Relaxed surfaces of FeAlPd2 (I4/mmm)

Miller indices refer to the conventional cell with roughly a = 4.0 Å, c = 7.0 Å. A slab's termination, or an adsorbate's site, needn't be the most stable one. Unless it was free, the lattice is the bulk crystal's, which may come from another functional.

A (112) slab (4 Al, 4 Fe and 8 Pd atoms), relaxed in r2SCAN:
16
Lattice="4.4549 0 0 0 5.6655 0 0 0 20.9624" pbc="T T F"
Al 2.227 0 7.129
Fe 2.227 2.833 7.134
Pd 0 1.41 7.223
Pd 0 4.256 7.223
Fe 0 0 9.362
Pd 2.227 1.415 9.375
Al 0 2.833 9.355
Pd 2.227 4.25 9.375
Al 2.227 0 11.608
Pd 0 1.418 11.587
Fe 2.227 2.833 11.601
Pd 0 4.248 11.587
Pd 2.227 1.423 13.739
Pd 2.227 4.242 13.739
Fe 0 0 13.828
Al 0 2.833 13.834

A (112) slab with C added as an adsorbate (8 Al, 1 C, 8 Fe and 16 Pd atoms, net moment 0.5 μB), relaxed in r2SCAN with the first 16 atoms held:
33
Lattice="4.4549 5.6655 0 -4.4549 5.6655 0 0 0 20.9624" pbc="T T F"
Fe -2.227 2.833 5.884
Fe 2.227 2.833 5.884
Al -2.227 5.665 5.879
Al 2.227 5.665 5.879
Pd 0 1.41 5.973
Pd 0 4.256 5.973
Pd 0 7.075 5.973
Pd 0 9.921 5.973
Fe 0 0 8.112
Al 0 2.833 8.105
Pd -2.227 4.25 8.125
Pd 2.227 4.25 8.125
Fe 0 5.665 8.112
Pd -2.227 7.081 8.125
Pd 2.227 7.081 8.125
Al 0 8.498 8.105
Pd -0.198 1.428 10.338
Fe 2.023 2.83 10.347
Al 2.044 5.68 10.33
Pd -0.183 7.089 10.325
Fe 2.029 8.499 10.339
Pd -0.204 9.919 10.311
Pd -0.205 4.255 10.365
Al -2.434 5.685 10.356
Pd -2.488 4.273 12.452
Pd 2.025 4.276 12.459
Pd -2.427 7.099 12.5
Pd 1.875 7.095 12.509
Al -0.269 8.519 12.535
Fe -0.255 5.675 12.571
Fe 4.222 5.67 12.637
Al -0.156 2.979 12.676
C -0.865 1.364 13.546

A (112) slab with C added as an adsorbate (8 Al, 1 C, 8 Fe and 16 Pd atoms, net moment 1.3 μB), relaxed in r2SCAN with the first 16 atoms held:
33
Lattice="4.4549 5.6655 0 -4.4549 5.6655 0 0 0 20.9624" pbc="T T F"
Fe -2.227 2.833 5.884
Fe 2.227 2.833 5.884
Al -2.227 5.665 5.879
Al 2.227 5.665 5.879
Pd 0 1.41 5.973
Pd 0 4.256 5.973
Pd 0 7.075 5.973
Pd 0 9.921 5.973
Fe 0 0 8.112
Al 0 2.833 8.105
Pd -2.227 4.25 8.125
Pd 2.227 4.25 8.125
Fe 0 5.665 8.112
Pd -2.227 7.081 8.125
Pd 2.227 7.081 8.125
Al 0 8.498 8.105
Pd 0.153 1.405 10.319
Pd 0.131 4.245 10.325
Pd 0.131 7.085 10.325
Pd 0.153 9.926 10.319
Fe -2.091 2.846 10.368
Al -2.086 5.665 10.359
Al 2.364 5.665 10.362
Fe -2.091 8.485 10.368
Al 0.188 2.804 12.534
Pd 2.39 4.223 12.493
Pd 2.39 7.108 12.493
Al 0.188 8.527 12.534
Pd -1.984 4.267 12.618
Fe -4.366 5.665 12.578
Fe 0.236 5.665 12.551
Pd -1.984 7.064 12.618
C -3.049 5.665 13.625

A (112) slab with O added as an adsorbate (8 Al, 8 Fe, 1 O and 16 Pd atoms, net moment 0.1 μB), relaxed in r2SCAN with the first 16 atoms held:
33
Lattice="4.4549 5.6655 0 -4.4549 5.6655 0 0 0 20.9624" pbc="T T F"
Fe -2.227 2.833 5.884
Fe 2.227 2.833 5.884
Al -2.227 5.665 5.879
Al 2.227 5.665 5.879
Pd 0 1.41 5.973
Pd 0 4.256 5.973
Pd 0 7.075 5.973
Pd 0 9.921 5.973
Fe 0 0 8.112
Al 0 2.833 8.105
Pd -2.227 4.25 8.125
Pd 2.227 4.25 8.125
Fe 0 5.665 8.112
Pd -2.227 7.081 8.125
Pd 2.227 7.081 8.125
Al 0 8.498 8.105
Pd -0.013 1.44 10.328
Al 2.219 5.686 10.337
Pd -0.034 7.098 10.311
Fe 2.215 8.506 10.339
Fe 2.22 2.838 10.357
Pd -0.006 4.242 10.352
Al -2.237 5.696 10.358
Pd 0.003 9.943 10.351
Pd 2.275 4.281 12.44
Pd -2.2 4.259 12.451
Pd -2.029 7.111 12.549
Pd 2.16 7.108 12.465
Fe 0.046 5.649 12.554
Fe -4.425 5.702 12.647
Al 0.045 8.539 12.553
Al -0.004 2.918 12.686
O 0.413 1.514 13.663

A (112) slab with O added as an adsorbate (8 Al, 8 Fe, 1 O and 16 Pd atoms, net moment 0.2 μB), relaxed in r2SCAN with the first 16 atoms held:
33
Lattice="4.4549 5.6655 0 -4.4549 5.6655 0 0 0 20.9624" pbc="T T F"
Fe -2.227 2.833 5.884
Fe 2.227 2.833 5.884
Al -2.227 5.665 5.879
Al 2.227 5.665 5.879
Pd 0 1.41 5.973
Pd 0 4.256 5.973
Pd 0 7.075 5.973
Pd 0 9.921 5.973
Fe 0 0 8.112
Al 0 2.833 8.105
Pd -2.227 4.25 8.125
Pd 2.227 4.25 8.125
Fe 0 5.665 8.112
Pd -2.227 7.081 8.125
Pd 2.227 7.081 8.125
Al 0 8.498 8.105
Pd 0 1.441 10.33
Pd 0 4.244 10.348
Pd 0 7.098 10.298
Pd 0 9.939 10.348
Fe -2.229 2.837 10.352
Fe 2.229 2.837 10.352
Al -2.229 5.697 10.352
Al 2.229 5.697 10.352
Pd -2.229 4.274 12.442
Pd 2.229 4.274 12.442
Fe 0 5.67 12.548
Pd -2.11 7.116 12.52
Pd 2.11 7.116 12.52
Fe 0 0.017 12.632
Al 0 8.532 12.552
Al 0 2.947 12.684
O 0 1.505 13.678

A (112) slab (8 Al, 8 Fe and 16 Pd atoms, net moment 0.2 μB), relaxed in r2SCAN with the first 16 atoms held:
32
Lattice="4.4549 5.6655 0 -4.4549 5.6655 0 0 0 20.9624" pbc="T T F"
Fe -2.227 2.833 5.884
Fe 2.227 2.833 5.884
Al -2.227 5.665 5.879
Al 2.227 5.665 5.879
Pd 0 1.41 5.973
Pd 0 4.256 5.973
Pd 0 7.075 5.973
Pd 0 9.921 5.973
Fe 0 0 8.112
Al 0 2.833 8.105
Pd -2.227 4.25 8.125
Pd 2.227 4.25 8.125
Fe 0 5.665 8.112
Pd -2.227 7.081 8.125
Pd 2.227 7.081 8.125
Al 0 8.498 8.105
Pd -0.02 1.407 10.339
Pd -0.021 4.242 10.337
Pd -0.022 7.079 10.333
Pd -0.021 9.91 10.333
Fe 2.206 2.831 10.352
Al -2.247 5.674 10.361
Al 2.205 5.675 10.361
Fe 2.206 8.496 10.353
Pd -2.263 4.266 12.48
Pd 2.203 4.265 12.48
Pd -2.263 7.107 12.508
Pd 2.202 7.107 12.513
Al -0.029 2.858 12.58
Fe -0.027 5.687 12.586
Fe 4.427 5.691 12.613
Al -0.029 8.5 12.576
